Relaxed structures from a DFT study of interstitial Li at the inversion domain boundary of the type IDB* on (10-10) in AlN (P63mc)

They can include metastable forms and reference structures, such as a clean host or a free molecule. Learned potentials proposed many of the starting structures, and made any amorphous part.

A guest at one site (Al168LiN168, charge +1), relaxed in r2SCAN:
337
Lattice="9.3213 0 0 0 9.9579 0 0 0 37.7299" pbc="T T T"
N 0.028 3.057 0.849
N 3.077 3.057 0.849
N 6.213 3.034 0.863
Al 6.213 4.933 0.873
Al 3.189 5.014 0.923
Al 9.238 5.014 0.923
N 3.11 7.992 0.87
N 6.213 8.026 0.865
N 9.317 7.992 0.87
Al 3.11 9.893 0.873
Al 6.213 9.923 0.867
Al 9.317 9.893 0.873
N 1.553 5.504 1.747
N 1.553 0.518 1.77
N 4.653 0.551 1.761
N 7.774 0.551 1.761
Al 1.553 2.389 1.838
Al 4.653 2.448 1.768
Al 7.773 2.448 1.768
N 4.7 5.548 1.798
N 7.727 5.548 1.798
Al 1.553 7.421 1.775
Al 4.676 7.45 1.785
Al 7.75 7.45 1.785
N 1.553 3.033 3.578
N 4.656 3.041 3.553
N 7.771 3.041 3.553
Al 1.553 4.934 3.576
Al 4.669 4.941 3.596
Al 7.758 4.941 3.596
N 1.553 8.004 3.56
N 4.661 8.025 3.567
N 7.765 8.025 3.567
Al 1.553 9.902 3.585
Al 4.66 9.925 3.574
Al 7.767 9.925 3.574
N 0.001 0.549 4.458
N 3.105 0.549 4.458
N 6.213 0.556 4.456
Al 3.111 2.444 4.475
Al 6.213 2.449 4.46
Al 9.316 2.444 4.475
N 0 5.528 4.456
N 3.106 5.528 4.456
N 6.213 5.534 4.476
Al 3.109 7.426 4.467
Al 6.213 7.433 4.473
Al 9.318 7.426 4.467
N 6.213 3.052 6.245
N -0.001 8.029 6.249
N 3.106 8.029 6.249
N 3.108 3.052 6.252
N 9.319 3.052 6.252
Al 0 4.942 6.275
Al 3.106 4.942 6.275
Al 6.213 4.941 6.283
N 6.213 8.034 6.254
Al 3.107 9.919 6.274
Al 6.213 9.923 6.272
Al 9.32 9.919 6.274
N 1.553 0.547 7.123
N 4.66 0.549 7.123
N 7.767 0.549 7.123
Al 1.553 2.467 7.131
Al 4.661 2.467 7.131
Al 7.765 2.467 7.131
N 1.553 5.527 7.124
N 4.658 5.527 7.127
N 7.769 5.527 7.127
Al 1.553 7.446 7.13
Al 4.66 7.448 7.132
Al 7.767 7.448 7.132
Al 1.553 0.646 9.015
Al 4.66 0.646 9.015
Al 7.767 0.646 9.015
N 1.553 2.567 8.999
N 4.66 2.567 8.999
N 7.766 2.567 8.999
Al 1.553 5.625 9.016
Al 4.659 5.626 9.017
Al 7.768 5.626 9.017
N 1.553 7.546 8.999
N 4.66 7.547 9
N 7.767 7.547 9
N -0.001 0.06 9.872
N 3.106 0.06 9.872
N 6.213 0.06 9.872
Al -0.001 3.149 9.872
Al 3.106 3.149 9.872
Al 6.213 3.149 9.873
N 0 5.039 9.873
N 3.106 5.039 9.873
N 6.213 5.039 9.873
Al 0 8.128 9.873
Al 3.106 8.128 9.873
Al 6.213 8.129 9.873
Al -0.001 0.658 11.677
Al 3.106 0.658 11.677
Al 6.213 0.658 11.677
N -0.001 2.555 11.663
N 3.106 2.555 11.663
N 6.213 2.555 11.664
Al -0.001 5.637 11.677
Al 3.106 5.637 11.677
Al 6.213 5.637 11.677
N -0.001 7.534 11.664
N 3.106 7.534 11.664
N 6.213 7.534 11.664
N 1.553 0.064 12.559
N 4.66 0.064 12.559
N 7.767 0.064 12.559
Al 1.553 3.142 12.565
Al 4.66 3.143 12.565
Al 7.767 3.143 12.565
N 1.553 5.043 12.56
N 4.66 5.043 12.56
N 7.767 5.043 12.56
Al 1.553 8.122 12.565
Al 4.66 8.122 12.565
Al 7.767 8.122 12.565
Al 1.553 0.654 14.359
Al 4.66 0.654 14.359
Al 7.767 0.653 14.359
N 1.553 2.553 14.353
N 4.66 2.553 14.353
N 7.767 2.553 14.353
Al 1.553 5.632 14.359
Al 4.66 5.632 14.359
Al 7.767 5.632 14.359
N 1.553 7.532 14.354
N 4.66 7.532 14.353
N 7.767 7.532 14.353
N -0.001 0.063 15.249
N 3.106 0.063 15.249
N 6.213 0.063 15.249
N -0.001 5.042 15.249
N 3.106 5.042 15.249
N 6.213 5.042 15.249
Al -0.001 3.142 15.253
Al 3.106 3.142 15.253
Al 6.213 3.142 15.253
Al -0.001 8.121 15.253
Al 3.106 8.121 15.253
Al 6.213 8.121 15.253
Al -0.001 0.652 17.045
Al 3.106 0.652 17.045
Al 6.213 0.652 17.045
N -0.001 2.552 17.043
N 3.106 2.552 17.043
N 6.213 2.552 17.043
Al -0.001 5.631 17.045
Al 3.106 5.631 17.045
Al 6.213 5.631 17.045
N -0.001 7.531 17.043
N 3.106 7.531 17.043
N 6.213 7.531 17.043
N 1.553 0.062 17.939
N 4.66 0.062 17.939
N 7.767 0.062 17.939
Al 1.553 3.142 17.94
Al 4.66 3.142 17.94
Al 7.767 3.142 17.94
N 1.553 5.041 17.939
N 4.66 5.041 17.939
N 7.767 5.041 17.939
Al 1.553 8.121 17.94
Al 4.66 8.121 17.94
Al 7.767 8.121 17.94
Al 1.553 0.652 19.732
Al 4.66 0.652 19.732
Al 7.767 0.652 19.732
N 1.553 2.552 19.733
N 4.66 2.552 19.733
N 7.767 2.552 19.733
Al 1.553 5.631 19.732
Al 4.66 5.631 19.732
Al 7.767 5.631 19.732
N 1.553 7.531 19.733
N 4.66 7.531 19.733
N 7.767 7.531 19.733
N -0.001 0.063 20.629
N 3.106 0.063 20.629
N 6.213 0.063 20.629
Al -0.001 3.143 20.626
Al 3.106 3.143 20.626
Al 6.213 3.143 20.626
N -0.001 5.042 20.629
N 3.106 5.042 20.629
N 6.213 5.042 20.629
Al -0.001 8.122 20.626
Al 3.106 8.122 20.626
Al 6.213 8.122 20.626
Al -0.001 0.653 22.42
Al 3.106 0.653 22.42
Al 6.213 0.653 22.42
N -0.001 2.553 22.423
N 3.106 2.553 22.423
N 6.213 2.553 22.423
Al -0.001 5.632 22.42
Al 3.106 5.632 22.42
Al 6.213 5.632 22.42
N -0.001 7.532 22.423
N 3.106 7.532 22.423
N 6.213 7.532 22.423
N 1.553 0.065 23.319
N 4.66 0.065 23.319
N 7.767 0.065 23.319
Al 1.553 3.147 23.308
Al 4.66 3.147 23.308
Al 7.767 3.147 23.308
N 1.553 5.044 23.318
N 4.66 5.044 23.318
N 7.767 5.044 23.318
Al 1.553 8.126 23.308
Al 4.66 8.126 23.308
Al 7.767 8.126 23.308
Al 1.553 0.659 25.113
Al 4.66 0.659 25.113
Al 7.767 0.659 25.113
N 1.553 2.549 25.11
N 4.66 2.549 25.11
N 7.767 2.549 25.11
Al 1.553 5.638 25.112
Al 4.66 5.638 25.112
Al 7.767 5.638 25.112
N 1.553 7.528 25.11
N 4.66 7.528 25.11
N 7.767 7.528 25.11
N -0.001 0.077 25.983
N 3.106 0.077 25.983
N 6.213 0.078 25.983
Al -0.001 3.135 25.97
Al 3.106 3.135 25.97
Al 6.213 3.134 25.969
N -0.001 5.056 25.982
N 3.106 5.056 25.982
N 6.213 5.055 25.981
Al -0.001 8.114 25.97
Al 3.106 8.114 25.97
Al 6.213 8.115 25.969
N -0.001 3.038 27.858
N 3.106 3.038 27.858
N 6.213 3.037 27.859
Al 3.107 4.958 27.853
Al 6.213 4.957 27.851
Al 9.32 4.958 27.853
N 3.106 8.017 27.858
N 6.213 8.017 27.857
N 9.32 8.017 27.858
Al -0.001 9.937 27.855
Al 3.106 9.937 27.855
Al 6.213 9.937 27.854
N 1.553 0.563 28.733
N 4.66 0.563 28.732
N 7.767 0.563 28.732
Al 1.553 2.453 28.711
Al 4.659 2.452 28.711
Al 7.767 2.452 28.711
N 1.553 5.543 28.729
N 4.661 5.542 28.729
N 7.766 5.542 28.729
Al 1.553 7.432 28.71
Al 4.661 7.432 28.709
Al 7.766 7.432 28.709
N 1.553 3.044 30.525
N 4.659 3.042 30.524
N 7.768 3.042 30.524
Al 1.553 4.941 30.511
Al 4.663 4.939 30.511
Al 7.764 4.939 30.511
N 1.553 8.022 30.523
N 4.661 8.022 30.521
N 7.766 8.022 30.521
Al 1.553 9.919 30.517
Al 4.66 9.919 30.516
Al 7.767 9.919 30.516
N 0 0.553 31.421
N 3.106 0.553 31.421
N 6.213 0.55 31.42
Al 0.001 2.452 31.406
Al 3.105 2.452 31.406
Al 6.213 2.451 31.402
N 3.11 5.532 31.409
N 6.213 5.53 31.42
N 9.317 5.532 31.409
Al 3.108 7.433 31.401
Al 6.213 7.431 31.404
Al 9.318 7.433 31.401
N 0.002 3.037 33.221
N 3.104 3.037 33.221
N 6.213 3.037 33.208
Al 3.118 4.935 33.182
Al 6.213 4.936 33.202
Al 9.308 4.935 33.182
N 3.111 8.021 33.209
N 6.213 8.011 33.214
N 9.316 8.021 33.209
Al 3.109 9.919 33.202
Al 6.213 9.91 33.201
Al 9.318 9.919 33.202
N 1.553 0.548 34.121
N 4.662 0.542 34.113
N 7.765 0.542 34.113
Al 1.553 2.447 34.109
Al 4.666 2.44 34.09
Al 7.76 2.44 34.09
N 1.553 5.545 34.054
N 4.656 5.52 34.114
N 7.77 5.52 34.114
Al 1.553 7.446 34.076
Al 4.66 7.421 34.098
Al 7.767 7.421 34.098
Al 1.553 5.012 35.798
N 4.672 3.027 35.895
N 7.755 3.027 35.895
N 1.553 3.056 35.94
Al 4.661 4.927 35.898
Al 7.766 4.927 35.898
N 1.553 7.988 35.899
N 4.66 7.995 35.906
N 7.767 7.995 35.906
Al 1.553 9.889 35.895
Al 4.669 9.891 35.892
Al 7.758 9.891 35.892
N 3.11 0.514 36.802
N 6.213 0.538 36.8
N 9.317 0.514 36.802
Al 3.162 2.385 36.766
Al 6.213 2.435 36.796
Al 9.265 2.385 36.766
N 0.018 5.5 36.816
N 3.087 5.5 36.816
N 6.213 5.515 36.811
Al 3.108 7.417 36.8
Al 6.213 7.418 36.804
Al 9.319 7.417 36.8
Li 1.553 3.828 37.697

A guest at one site (Al168LiN168, charge +1), relaxed in r2SCAN:
337
Lattice="9.3213 0 0 0 9.9579 0 0 0 37.7299" pbc="T T T"
N 0.001 3.042 0.862
N 3.107 3.042 0.862
N 6.215 3.041 0.862
Al 0 4.942 0.853
Al 3.108 4.942 0.853
Al 6.215 4.941 0.853
N 0 8.021 0.862
N 3.108 8.021 0.862
N 6.215 8.021 0.862
Al 0.001 9.92 0.852
Al 3.107 9.92 0.852
Al 6.215 9.92 0.852
Al 1.554 2.451 1.746
Al 4.66 2.451 1.745
Al 7.769 2.451 1.745
Al 1.554 7.43 1.747
Al 4.662 7.43 1.746
Al 7.768 7.43 1.746
N 1.554 0.552 1.758
N 4.661 0.552 1.757
N 7.769 0.552 1.757
N 1.554 5.531 1.759
N 4.662 5.531 1.759
N 7.768 5.531 1.759
N 4.66 3.04 3.55
N 7.77 3.04 3.55
Al 1.554 4.942 3.542
Al 4.663 4.94 3.542
Al 7.767 4.94 3.542
Al 1.554 9.92 3.541
Al 4.661 9.919 3.54
Al 7.769 9.919 3.54
N 1.554 3.042 3.552
N 1.554 8.019 3.553
N 4.662 8.019 3.552
N 7.767 8.019 3.552
N 6.215 0.547 4.445
N 0.001 0.551 4.448
N 3.107 0.551 4.448
Al 0.002 2.447 4.428
Al 3.106 2.447 4.428
Al 6.215 2.445 4.421
N 3.11 5.528 4.448
N 9.32 5.528 4.448
Al 3.11 7.426 4.428
Al 6.215 7.423 4.432
Al 9.32 7.426 4.428
N 6.215 5.527 4.454
N 0 3.045 6.243
N 3.108 3.045 6.243
N 6.215 3.045 6.226
Al 3.112 4.936 6.233
Al 6.215 4.935 6.244
Al 9.317 4.936 6.233
N 3.113 8.028 6.236
N 6.215 8.014 6.244
N 9.317 8.028 6.236
Al 0 9.916 6.234
Al 3.108 9.916 6.234
Al 6.215 9.901 6.228
N 1.554 0.544 7.12
N 4.664 0.528 7.105
N 7.765 0.528 7.105
Al 4.671 2.445 7.074
Al 7.759 2.445 7.074
Al 1.554 2.463 7.097
N 1.554 5.535 7.094
N 4.657 5.512 7.128
N 7.772 5.512 7.128
Al 4.66 7.435 7.102
Al 7.77 7.435 7.102
Al 1.554 7.463 7.078
Al 1.554 5.672 8.933
Al 1.554 0.638 8.988
Al 4.677 0.614 8.973
Al 7.753 0.614 8.973
N 4.702 2.537 8.96
N 7.727 2.537 8.96
N 1.554 2.577 9.009
Al 4.654 5.617 8.998
Al 7.776 5.617 8.998
N 4.654 7.534 8.998
N 7.775 7.534 8.998
N 1.554 7.563 8.98
Al 3.188 3.069 9.798
Al 9.241 3.069 9.798
N 6.215 0.043 9.868
N 3.112 0.074 9.864
N 9.317 0.074 9.864
Al 6.215 3.147 9.854
N 0.032 5.01 9.887
N 3.077 5.01 9.887
N 6.215 5.036 9.874
Al 3.109 8.141 9.852
Al 6.215 8.113 9.86
Al 9.32 8.141 9.852
Li 1.554 4.217 10.781
N 0.022 2.578 11.645
N 3.087 2.578 11.645
Al 3.11 0.662 11.665
Al 6.215 0.662 11.661
Al 9.32 0.662 11.665
N 6.215 2.562 11.652
Al 6.215 5.645 11.673
Al 3.159 5.692 11.702
Al 9.271 5.692 11.702
N 6.215 7.54 11.663
N 3.109 7.561 11.66
N 9.32 7.561 11.66
N 1.554 5.018 12.526
N 1.554 0.09 12.563
N 4.661 0.082 12.555
N 7.769 0.082 12.555
Al 4.661 3.149 12.562
Al 7.768 3.149 12.562
N 4.672 5.051 12.567
N 7.758 5.051 12.567
Al 1.554 8.145 12.565
Al 4.669 8.142 12.568
Al 7.76 8.142 12.568
Al 1.554 3.059 12.67
N 4.657 2.558 14.348
N 7.772 2.558 14.348
N 1.554 7.531 14.341
N 4.663 7.536 14.349
N 7.767 7.536 14.349
Al 1.554 0.631 14.388
Al 4.662 0.657 14.364
Al 7.768 0.657 14.364
N 1.554 2.531 14.414
Al 1.554 5.631 14.356
Al 4.668 5.638 14.373
Al 7.762 5.638 14.373
N 6.215 0.067 15.247
N 0.003 5.042 15.242
N 3.105 5.042 15.242
N 3.113 0.057 15.254
N 9.317 0.057 15.254
Al 3.121 3.143 15.283
Al 6.215 3.142 15.26
Al 9.309 3.143 15.283
N 6.215 5.041 15.254
Al 3.111 8.117 15.261
Al 6.215 8.126 15.262
Al 9.319 8.117 15.261
N 6.215 2.55 17.042
N 0.001 7.527 17.041
N 3.107 7.527 17.041
N 6.215 7.53 17.042
Al 3.11 0.648 17.06
Al 9.319 0.648 17.061
Al 6.215 0.65 17.056
N 3.112 2.548 17.054
N 9.318 2.548 17.054
Al 0.002 5.629 17.056
Al 3.106 5.629 17.056
Al 6.215 5.63 17.059
N 1.554 0.059 17.94
N 4.663 0.058 17.941
N 7.767 0.058 17.941
N 1.554 5.037 17.938
N 4.66 5.038 17.939
N 7.769 5.038 17.939
Al 1.554 3.137 17.957
Al 4.665 3.139 17.957
Al 7.765 3.139 17.957
Al 1.554 8.117 17.951
Al 4.662 8.117 17.951
Al 7.768 8.117 17.951
Al 1.554 0.647 19.746
Al 4.662 0.647 19.746
Al 7.768 0.647 19.746
N 1.554 2.546 19.737
N 4.663 2.547 19.737
N 7.767 2.547 19.737
Al 1.554 5.626 19.744
Al 4.661 5.627 19.745
Al 7.769 5.627 19.745
N 1.554 7.526 19.733
N 4.661 7.526 19.733
N 7.768 7.526 19.733
N 0 0.057 20.63
N 3.108 0.057 20.63
N 6.215 0.056 20.631
Al 0 3.136 20.64
Al 3.108 3.136 20.64
Al 6.215 3.137 20.642
N 0.001 5.036 20.629
N 3.108 5.036 20.629
N 6.215 5.036 20.629
Al 0.001 8.115 20.638
Al 3.108 8.115 20.638
Al 6.215 8.115 20.639
Al 0.001 0.645 22.434
Al 3.108 0.645 22.434
Al 6.215 0.645 22.434
N 0 2.545 22.425
N 3.108 2.545 22.425
N 6.215 2.545 22.426
Al 0.001 5.624 22.433
Al 3.108 5.624 22.433
Al 6.215 5.624 22.433
N 0.001 7.524 22.424
N 3.108 7.524 22.424
N 6.215 7.524 22.424
N 1.554 0.056 23.32
N 4.661 0.056 23.32
N 7.768 0.056 23.32
Al 1.554 3.138 23.322
Al 4.661 3.138 23.323
Al 7.768 3.138 23.323
N 1.554 5.035 23.319
N 4.661 5.035 23.319
N 7.768 5.035 23.319
Al 1.554 8.117 23.321
Al 4.661 8.117 23.321
Al 7.768 8.117 23.321
Al 1.554 0.649 25.126
Al 4.661 0.649 25.126
Al 7.768 0.649 25.126
N 1.554 2.539 25.111
N 4.661 2.538 25.112
N 7.768 2.538 25.112
Al 1.554 5.628 25.125
Al 4.661 5.628 25.125
Al 7.768 5.628 25.125
N 1.554 7.517 25.111
N 4.661 7.517 25.111
N 7.768 7.517 25.111
N 0.001 0.065 25.984
N 3.108 0.066 25.984
N 6.215 0.066 25.983
Al 0.001 3.124 25.983
Al 3.108 3.124 25.983
Al 6.215 3.124 25.983
N 0.001 5.045 25.983
N 3.108 5.045 25.983
N 6.215 5.045 25.983
Al 0.001 8.103 25.982
Al 3.108 8.103 25.982
Al 6.215 8.103 25.982
N 0.001 3.028 27.86
N 3.108 3.028 27.86
N 6.215 3.028 27.86
Al 0.001 4.949 27.866
Al 3.108 4.949 27.866
Al 6.215 4.949 27.866
N 0.001 8.007 27.859
N 3.108 8.007 27.859
N 6.215 8.007 27.859
Al 0.001 9.927 27.866
Al 3.108 9.927 27.866
Al 6.215 9.927 27.866
N 1.554 0.556 28.732
N 4.661 0.556 28.732
N 7.768 0.556 28.732
Al 1.554 2.446 28.724
Al 4.661 2.446 28.724
Al 7.768 2.446 28.724
N 1.554 5.535 28.732
N 4.661 5.535 28.732
N 7.768 5.535 28.732
Al 1.554 7.425 28.723
Al 4.661 7.425 28.723
Al 7.768 7.425 28.723
N 1.554 3.04 30.523
N 4.661 3.04 30.523
N 7.768 3.04 30.523
Al 1.554 4.937 30.527
Al 4.661 4.937 30.527
Al 7.768 4.937 30.527
N 1.554 8.019 30.523
N 4.661 8.019 30.523
N 7.768 8.019 30.523
Al 1.554 9.916 30.527
Al 4.661 9.916 30.527
Al 7.768 9.916 30.527
N 0.001 0.551 31.418
N 3.108 0.551 31.418
N 6.215 0.551 31.418
Al 0.001 2.452 31.415
Al 3.108 2.452 31.415
Al 6.215 2.452 31.415
N 0.001 5.53 31.418
N 3.108 5.53 31.418
N 6.215 5.53 31.418
Al 0.001 7.431 31.415
Al 3.108 7.431 31.415
Al 6.215 7.431 31.415
N 0 3.042 33.212
N 3.108 3.042 33.212
N 6.215 3.042 33.213
Al 0.001 4.941 33.209
Al 3.108 4.941 33.209
Al 6.215 4.941 33.209
N 0.001 8.021 33.213
N 3.108 8.021 33.213
N 6.215 8.021 33.213
Al 0.001 9.92 33.209
Al 3.108 9.92 33.209
Al 6.215 9.92 33.209
N 1.554 0.553 34.108
N 4.661 0.553 34.108
N 7.768 0.553 34.108
Al 1.554 2.452 34.103
Al 4.661 2.452 34.103
Al 7.768 2.452 34.103
N 1.554 5.532 34.108
N 4.661 5.532 34.108
N 7.768 5.532 34.108
Al 1.554 7.431 34.103
Al 4.661 7.431 34.103
Al 7.768 7.431 34.103
N 1.554 3.042 35.902
N 4.661 3.042 35.902
N 7.768 3.042 35.902
Al 1.554 4.942 35.896
Al 4.661 4.942 35.896
Al 7.768 4.942 35.896
N 1.554 8.021 35.902
N 4.661 8.021 35.902
N 7.768 8.021 35.902
Al 1.554 9.921 35.895
Al 4.661 9.921 35.895
Al 7.768 9.921 35.895
N 0.001 0.553 36.798
N 3.107 0.553 36.798
N 6.215 0.553 36.798
Al 0.001 2.452 36.79
Al 3.107 2.452 36.79
Al 6.215 2.452 36.79
N 0 5.532 36.798
N 3.108 5.532 36.798
N 6.215 5.532 36.798
Al 0 7.431 36.79
Al 3.108 7.431 36.79
Al 6.215 7.431 36.79

A guest at one site (Al168LiN168, charge +1), relaxed in r2SCAN:
337
Lattice="9.3213 0 0 0 9.9579 0 0 0 37.7299" pbc="T T T"
N 0 3.045 0.868
N 3.103 3.046 0.865
N 6.218 3.046 0.865
Al 0 4.945 0.855
Al 3.106 4.946 0.854
Al 6.215 4.946 0.854
N 0 8.024 0.867
N 3.106 8.025 0.867
N 6.215 8.025 0.867
Al 0 9.924 0.855
Al 3.107 9.924 0.854
Al 6.214 9.924 0.854
Al 4.661 2.455 1.737
Al 1.553 7.432 1.75
Al 4.661 7.436 1.748
Al 7.768 7.432 1.75
N 1.554 0.556 1.763
N 4.661 0.556 1.764
N 7.767 0.556 1.763
Al 1.551 2.455 1.751
Al 7.77 2.455 1.751
N 1.552 5.533 1.766
N 4.661 5.538 1.757
N 7.769 5.533 1.766
N 4.661 3.049 3.536
Al 1.554 4.944 3.548
Al 7.768 4.944 3.548
Al 4.661 4.951 3.537
Al 1.555 9.921 3.541
Al 4.661 9.924 3.547
Al 7.766 9.921 3.541
N 1.55 3.042 3.566
N 7.771 3.042 3.566
N 1.551 8.021 3.558
N 4.661 8.028 3.556
N 7.77 8.021 3.558
N 0 0.549 4.449
Al 3.118 2.452 4.413
Al 6.204 2.452 4.413
N 3.108 5.541 4.446
N 6.213 5.541 4.446
Al 0 7.415 4.434
Al 3.108 7.436 4.435
Al 6.214 7.436 4.435
N 3.105 0.556 4.458
N 6.216 0.556 4.458
Al 0 2.445 4.451
N 0 5.517 4.466
N 3.154 3.077 6.209
N 6.168 3.077 6.209
Al 3.123 4.968 6.233
Al 6.199 4.968 6.233
N 0 8.011 6.245
N 3.103 8.032 6.247
N 6.218 8.032 6.247
Al 0 9.881 6.206
Al 3.102 9.919 6.246
Al 6.219 9.919 6.246
N 0 3.017 6.299
Al 0 4.931 6.261
N 4.661 0.544 7.124
N 1.536 0.571 7.135
N 7.785 0.571 7.135
Al 1.66 2.532 7.074
Al 4.661 2.463 7.109
Al 7.661 2.532 7.074
N 1.56 5.505 7.126
N 4.661 5.534 7.118
N 7.761 5.505 7.126
Al 1.557 7.43 7.109
Al 7.764 7.43 7.109
Al 4.661 7.45 7.117
Li 0 1.551 8.057
Al 1.66 0.569 9.042
Al 4.661 0.638 9.006
Al 7.661 0.569 9.042
N 1.536 2.53 8.981
N 7.785 2.531 8.981
N 4.661 2.558 8.991
Al 1.557 5.629 9.007
Al 4.661 5.609 8.999
Al 7.764 5.629 9.007
N 4.661 7.525 8.997
N 1.56 7.554 8.99
N 7.761 7.554 8.99
N 0 0.084 9.817
N 3.154 0.025 9.906
N 6.168 0.025 9.906
Al 3.102 3.141 9.869
Al 6.219 3.141 9.869
Al 0 3.178 9.909
N 0 5.048 9.87
N 3.103 5.027 9.868
N 6.218 5.027 9.868
Al 0 8.128 9.855
Al 3.123 8.091 9.882
Al 6.199 8.091 9.882
N 0 7.542 11.649
Al 3.118 0.65 11.703
Al 6.204 0.65 11.703
Al 0 0.656 11.665
N 3.105 2.545 11.657
N 6.216 2.545 11.657
N 0 2.552 11.667
Al 0 5.644 11.682
Al 3.108 5.623 11.681
Al 6.214 5.623 11.681
N 3.108 7.519 11.669
N 6.213 7.519 11.669
N 1.55 0.06 12.549
N 7.771 0.06 12.549
N 4.661 0.053 12.579
Al 1.555 3.138 12.575
Al 4.661 3.135 12.568
Al 7.766 3.138 12.575
N 1.551 5.038 12.557
N 4.661 5.032 12.559
N 7.77 5.038 12.557
Al 1.554 8.115 12.567
Al 4.661 8.108 12.578
Al 7.768 8.115 12.567
N 1.552 7.527 14.35
N 7.769 7.527 14.35
Al 1.551 0.646 14.364
Al 4.661 0.647 14.379
Al 7.77 0.646 14.364
N 1.554 2.545 14.352
N 4.661 2.546 14.352
N 7.767 2.545 14.352
Al 1.553 5.627 14.366
Al 4.661 5.623 14.367
Al 7.768 5.627 14.366
N 4.661 7.522 14.358
N 0 0.056 15.248
N 0 5.035 15.248
N 3.106 5.034 15.249
N 6.215 5.034 15.249
N 3.103 0.055 15.25
N 6.218 0.055 15.25
Al 0 3.136 15.261
Al 3.107 3.135 15.261
Al 6.214 3.135 15.261
Al 0 8.114 15.26
Al 3.106 8.113 15.262
Al 6.215 8.113 15.262
N 0 2.545 17.043
N 3.107 2.545 17.043
N 6.214 2.545 17.043
N 0 7.524 17.043
N 3.106 7.524 17.044
N 6.215 7.524 17.044
Al 0 0.645 17.054
Al 3.105 0.645 17.055
Al 6.216 0.645 17.055
Al 0 5.624 17.054
Al 3.107 5.624 17.054
Al 6.214 5.624 17.054
N 1.553 0.055 17.94
N 4.661 0.055 17.939
N 7.769 0.055 17.94
Al 1.553 3.135 17.949
Al 4.661 3.135 17.949
Al 7.768 3.135 17.949
N 1.553 5.034 17.94
N 4.661 5.034 17.939
N 7.768 5.034 17.94
Al 1.553 8.113 17.949
Al 4.661 8.113 17.949
Al 7.768 8.113 17.949
Al 1.553 0.645 19.742
Al 4.661 0.645 19.742
Al 7.768 0.645 19.742
N 1.553 2.545 19.734
N 4.661 2.545 19.734
N 7.768 2.545 19.734
Al 1.553 5.624 19.742
Al 4.661 5.624 19.742
Al 7.768 5.624 19.742
N 1.553 7.524 19.734
N 4.661 7.524 19.734
N 7.768 7.524 19.734
N 0 0.056 20.631
N 3.107 0.056 20.63
N 6.214 0.056 20.63
Al 0 3.135 20.636
Al 3.107 3.135 20.636
Al 6.214 3.135 20.636
N 0 5.035 20.63
N 3.107 5.035 20.63
N 6.214 5.035 20.63
Al 0 8.114 20.636
Al 3.107 8.114 20.636
Al 6.214 8.114 20.636
Al 0 0.645 22.431
Al 3.107 0.645 22.43
Al 6.214 0.645 22.43
N 0 2.546 22.425
N 3.107 2.546 22.424
N 6.214 2.546 22.424
Al 0 5.624 22.431
Al 3.107 5.624 22.43
Al 6.214 5.624 22.43
N 0 7.525 22.425
N 3.107 7.525 22.424
N 6.214 7.525 22.424
N 1.554 0.058 23.32
N 4.661 0.058 23.32
N 7.768 0.058 23.32
Al 1.554 3.14 23.319
Al 4.661 3.14 23.319
Al 7.768 3.14 23.319
N 1.554 5.037 23.32
N 4.661 5.037 23.32
N 7.768 5.037 23.32
Al 1.554 8.118 23.319
Al 4.661 8.118 23.319
Al 7.768 8.118 23.319
Al 1.554 0.652 25.123
Al 4.661 0.652 25.123
Al 7.768 0.652 25.123
N 1.553 2.542 25.112
N 4.661 2.542 25.112
N 7.768 2.542 25.112
Al 1.553 5.631 25.123
Al 4.661 5.631 25.123
Al 7.768 5.631 25.123
N 1.553 7.52 25.112
N 4.661 7.52 25.112
N 7.768 7.52 25.112
N 0 0.069 25.985
N 3.107 0.069 25.985
N 6.214 0.069 25.985
Al 0 3.128 25.981
Al 3.107 3.128 25.981
Al 6.214 3.128 25.981
N 0 5.048 25.985
N 3.107 5.048 25.985
N 6.214 5.048 25.985
Al 0 8.107 25.981
Al 3.107 8.107 25.981
Al 6.214 8.107 25.981
N 0 3.033 27.861
N 3.107 3.033 27.861
N 6.214 3.033 27.861
Al 0 4.953 27.864
Al 3.107 4.953 27.864
Al 6.214 4.953 27.864
N 0 8.011 27.861
N 3.107 8.011 27.861
N 6.214 8.011 27.861
Al 0 9.932 27.865
Al 3.107 9.932 27.865
Al 6.214 9.932 27.865
N 1.553 0.56 28.733
N 4.661 0.56 28.734
N 7.768 0.56 28.733
Al 1.554 2.45 28.722
Al 4.661 2.45 28.722
Al 7.768 2.45 28.722
N 1.553 5.539 28.733
N 4.661 5.539 28.734
N 7.768 5.539 28.733
Al 1.553 7.429 28.722
Al 4.661 7.429 28.722
Al 7.768 7.429 28.722
N 1.554 3.044 30.525
N 4.661 3.044 30.525
N 7.768 3.044 30.525
Al 1.554 4.941 30.526
Al 4.661 4.941 30.527
Al 7.768 4.941 30.526
N 1.554 8.023 30.525
N 4.661 8.023 30.525
N 7.768 8.023 30.525
Al 1.553 9.92 30.526
Al 4.661 9.92 30.527
Al 7.768 9.92 30.526
N 0 0.556 31.421
N 3.107 0.556 31.421
N 6.214 0.556 31.421
Al 0 2.456 31.415
Al 3.107 2.456 31.415
Al 6.214 2.456 31.415
N 0 5.535 31.421
N 3.107 5.535 31.421
N 6.214 5.535 31.421
Al 0 7.435 31.415
Al 3.107 7.435 31.415
Al 6.214 7.435 31.415
N 0 3.046 33.215
N 3.107 3.046 33.216
N 6.214 3.046 33.216
Al 0 4.945 33.209
Al 3.107 4.945 33.21
Al 6.214 4.945 33.21
N 0 8.025 33.215
N 3.107 8.025 33.216
N 6.214 8.025 33.216
Al 0 9.924 33.209
Al 3.107 9.924 33.209
Al 6.214 9.924 33.209
N 1.553 0.557 34.112
N 4.661 0.557 34.112
N 7.768 0.557 34.112
Al 1.553 2.456 34.103
Al 4.661 2.457 34.104
Al 7.768 2.456 34.103
N 1.553 5.536 34.111
N 4.661 5.536 34.112
N 7.768 5.536 34.111
Al 1.553 7.435 34.104
Al 4.661 7.435 34.104
Al 7.768 7.435 34.104
N 1.553 3.046 35.905
N 4.661 3.046 35.907
N 7.769 3.046 35.905
Al 1.553 4.946 35.896
Al 4.661 4.946 35.897
Al 7.768 4.946 35.896
N 1.553 8.025 35.906
N 4.661 8.025 35.906
N 7.768 8.025 35.906
Al 1.553 9.925 35.896
Al 4.661 9.925 35.896
Al 7.768 9.925 35.896
N 0 0.557 36.803
N 3.107 0.557 36.802
N 6.214 0.557 36.802
Al 0 2.456 36.792
Al 3.105 2.456 36.79
Al 6.216 2.457 36.79
N 0 5.535 36.803
N 3.106 5.536 36.802
N 6.215 5.536 36.802
Al 0 7.435 36.792
Al 3.107 7.435 36.791
Al 6.214 7.435 36.791
